Relaxed surfaces of TiB2 (P6/mmm)

Miller indices refer to the conventional cell with roughly a = 3.0 Å, c = 3.2 Å. A slab's termination, or an adsorbate's site, needn't be the most stable one. Unless it was free, the lattice is the bulk crystal's, which may come from another functional.

A (10-11) slab (8 B and 4 Ti atoms), relaxed in RPBE:
12
Lattice="3.049 0 0 1.5245 4.1853 0 0 0 21.5289" pbc="T T F"
B 1.525 0.806 7.438
Ti 3.049 2.49 7.721
B 3.049 0.173 7.919
B 1.525 3.23 9.367
Ti 1.525 0.851 9.77
B 3.049 2.661 10.058
B 3.049 1.565 11.471
Ti 1.525 3.375 11.759
B 1.525 0.996 12.162
B 3.049 4.053 13.61
Ti 3.049 1.736 13.808
B 1.525 3.42 14.091

A (10-11) slab with N added as an adsorbate (24 B, 1 N and 12 Ti atoms), relaxed in RPBE with the first 18 atoms held:
37
Lattice="4.5735 4.1853 0 -4.5735 4.1853 0 0 0 21.5289" pbc="T T F"
B -3.049 4.991 6.188
B 0 4.991 6.188
B 3.049 4.991 6.188
Ti 0 2.49 6.471
Ti -1.525 6.675 6.471
Ti 1.525 6.675 6.471
B 0 0.173 6.669
B -1.525 4.358 6.669
B 1.525 4.358 6.669
B -1.525 3.23 8.117
B 1.525 3.23 8.117
B 0 7.415 8.117
Ti -3.049 5.036 8.52
Ti 0 5.036 8.52
Ti 3.049 5.036 8.52
B 0 2.661 8.808
B -1.525 6.846 8.808
B 1.525 6.846 8.808
B 0 1.566 10.218
B 1.524 5.745 10.215
B -1.524 5.751 10.218
Ti -1.527 3.376 10.492
Ti 1.524 3.371 10.52
Ti 0.002 7.561 10.492
B -3.049 5.182 10.904
B 0.001 5.178 10.904
B 3.048 5.178 10.904
B -3.049 3.994 12.262
B -0.023 4.082 12.318
B 3.071 4.082 12.318
Ti 0.033 1.727 12.645
Ti -1.558 5.912 12.645
Ti 1.524 5.937 12.566
B -1.521 3.414 12.807
B -0.004 7.599 12.807
B 1.525 3.51 12.981
N 1.524 2.312 13.803

A (10-11) slab (14 B and 7 Ti atoms), relaxed in r2SCAN:
21
Lattice="3.025 0 0 1.5125 4.1525 0 0 0 27.5731" pbc="T T F"
B 1.512 0.793 7.437
Ti 3.025 2.464 7.72
B 3.025 0.161 7.912
B 1.512 3.194 9.349
Ti 1.512 0.835 9.75
B 3.025 2.639 10.04
B 3.025 1.546 11.42
Ti 1.512 3.343 11.749
B 1.512 0.991 12.092
B 3.025 4.046 13.452
Ti 3.025 1.694 13.787
B 1.512 3.494 14.121
B 1.512 2.397 15.482
Ti 1.512 0.045 15.824
B 3.025 1.842 16.153
B 3.025 0.749 17.533
Ti 1.512 2.553 17.823
B 1.512 0.194 18.224
B 3.025 3.227 19.662
Ti 3.025 0.924 19.853
B 1.512 2.595 20.137

A (10-11) slab with B4 beyond the crystal's formula (24 B and 10 Ti atoms), relaxed in r2SCAN:
34
Lattice="3.025 0 0 0 8.305 0 0 0 27.5731" pbc="T T F"
B 1.512 0.093 7.514
B 0 0.012 7.919
B 0 7.312 9.357
B 1.512 3.312 9.505
Ti 1.512 0.865 9.721
Ti 0 4.966 9.758
B 0 2.684 9.979
B 1.512 6.774 10.014
B 0 1.56 11.393
B 1.512 5.698 11.408
Ti 0 7.502 11.723
Ti 1.512 3.339 11.806
B 1.512 0.999 12.061
B 0 5.14 12.093
B 1.512 8.197 13.431
B 0 4.053 13.472
Ti 0 1.694 13.787
Ti 1.512 5.846 13.787
B 1.512 3.496 14.142
B 0 7.64 14.101
B 1.512 2.389 15.512
B 0 6.553 15.48
Ti 1.512 0.049 15.767
Ti 0 4.191 15.85
B 0 1.828 16.18
B 1.512 5.995 16.165
B 0 0.704 17.594
B 1.512 4.919 17.559
Ti 0 6.727 17.815
Ti 1.512 2.523 17.852
B 1.512 0.076 18.068
B 0 4.381 18.216
B 0 3.376 19.654
B 1.512 3.295 20.059

A (10-11) slab with B2 beyond the crystal's formula (22 B and 10 Ti atoms), relaxed in r2SCAN:
32
Lattice="3.025 0 0 0 8.305 0 0 0 27.5731" pbc="T T F"
B 1.512 6.828 8.56
B 0 7.397 9.151
B 1.512 3.269 9.454
Ti 1.512 0.801 9.714
Ti 0 5.037 9.683
B 0 2.666 9.901
B 1.512 6.79 10.193
B 0 1.549 11.366
B 1.512 5.672 11.446
Ti 1.512 3.343 11.764
Ti 0 7.507 11.77
B 1.512 1.01 12.064
B 0 5.126 12.099
B 1.512 8.209 13.444
B 0 4.036 13.453
Ti 0 1.694 13.787
Ti 1.512 5.846 13.787
B 1.512 3.483 14.129
B 0 7.657 14.12
B 1.512 2.378 15.51
B 0 6.567 15.474
Ti 1.512 0.045 15.809
Ti 0 4.186 15.803
B 1.512 6.021 16.127
B 0 1.839 16.207
B 1.512 4.903 17.38
B 0 0.722 17.672
Ti 1.512 2.587 17.859
Ti 0 6.656 17.89
B 1.512 0.119 18.119
B 0 4.296 18.422
B 1.512 4.865 19.013

A (10-11) slab with Ti6 beyond the crystal's formula (20 B and 16 Ti atoms), relaxed in r2SCAN:
36
Lattice="3.025 0 0 0 8.305 0 0 0 30.9607" pbc="T T F"
Ti 0 0.245 8.891
Ti 0 2.83 9.478
Ti 1.512 6.378 9.472
B 0 7.324 10.989
B 1.512 3.219 11.11
Ti 1.512 0.845 11.35
Ti 0 4.999 11.495
B 1.512 6.78 11.724
B 0 2.668 11.753
B 0 1.532 13.083
B 1.512 5.701 13.127
Ti 0 7.497 13.414
Ti 1.512 3.349 13.461
B 1.512 0.986 13.761
B 0 5.149 13.809
B 1.512 8.197 15.121
B 0 4.046 15.163
Ti 0 1.694 15.48
Ti 1.512 5.846 15.48
B 1.512 3.496 15.839
B 0 7.647 15.797
B 1.512 2.402 17.2
B 0 6.544 17.152
Ti 1.512 0.039 17.499
Ti 0 4.196 17.547
B 1.512 5.992 17.833
B 0 1.856 17.878
B 0 0.72 19.208
B 1.512 4.913 19.236
Ti 0 6.694 19.466
Ti 1.512 2.543 19.61
B 1.512 0.169 19.85
B 0 4.369 19.972
Ti 0 0.558 21.482
Ti 1.512 5.315 21.488
Ti 0 3.143 22.069

A (10-11) slab with Ti4 beyond the crystal's formula (20 B and 14 Ti atoms), relaxed in r2SCAN:
34
Lattice="3.025 0 0 0 8.305 0 0 0 28.9281" pbc="T T F"
Ti 0 8.2 7.55
B 1.512 0.788 9.034
Ti 1.512 6.793 9.334
Ti 0 2.498 9.481
B 0 0.206 9.749
B 1.512 3.21 11.082
B 0 7.331 11.06
Ti 1.512 0.859 11.423
Ti 0 5.005 11.431
B 1.512 6.778 11.728
B 0 2.672 11.753
B 0 1.542 13.119
B 1.512 5.701 13.107
Ti 1.512 3.349 13.445
Ti 0 7.5 13.435
B 1.512 0.99 13.791
B 0 5.15 13.777
B 0 4.051 15.137
B 1.512 8.195 15.151
Ti 0 1.692 15.484
Ti 1.512 5.846 15.493
B 1.512 3.499 15.809
B 0 7.644 15.821
B 1.512 2.368 17.175
B 0 6.568 17.2
Ti 1.512 0.036 17.497
Ti 0 4.182 17.506
B 0 1.831 17.846
B 1.512 6.015 17.868
B 1.512 4.834 19.179
Ti 1.512 2.542 19.447
Ti 0 6.553 19.594
B 0 4.253 19.894
Ti 1.512 5.146 21.378
